Relaxed crystal structures

BaSrYBiO6 (F-43m), relaxed in r2SCAN:
{"group": "F-43m", "cell": {"a": 8.548}, "sites": [["Ba", "4a", 0, 0, 0], ["Sr", "4b", 0.5, 0.5, 0.5], ["Y", "4c", 0.25, 0.25, 0.25], ["Bi", "4d", 0.75, 0.75, 0.75], ["O", "24g", 0.507, 0.25, 0.25]]}

Y2O2S (P-3m1), relaxed in r2SCAN:
{"group": "P-3m1", "cell": {"a": 3.792, "c": 6.6}, "sites": [["Y", "2d", "1/3", "2/3", 0.2831], ["O", "2d", "1/3", "2/3", 0.6292], ["S", "1a", 0, 0, 0]]}

BiAlTeO6 (P312), relaxed in r2SCAN:
{"group": "P312", "cell": {"a": 5.078, "c": 5.019}, "sites": [["Bi", "1a", 0, 0, 0], ["Al", "1d", "1/3", "2/3", 0.5], ["Te", "1f", "2/3", "1/3", 0.5], ["O", "6l", 0.0024, 0.3749, 0.2893]]}

PbTi2O6 (C2/m), relaxed in r2SCAN:
{"group": "C2/m", "cell": {"a": 9.827, "b": 3.657, "c": 6.711, "beta": 115.84}, "sites": [["Pb", "2a", 0, 0, 0], ["Ti", "4i", 0.177, 0, 0.6155], ["O", "4i", 0.0156, 0, 0.6932], ["O", "4i", 0.2899, 0, 0.4145], ["O", "4i", 0.3484, 0, 0.8946]]}

GaSiO3 (P-31m), relaxed in r2SCAN:
{"group": "P-31m", "cell": {"a": 4.656, "c": 6.083}, "sites": [["Ga", "2e", 0, 0, 0.3036], ["Si", "2c", "1/3", "2/3", 0], ["O", "6k", 0.3648, 0, 0.16]]}
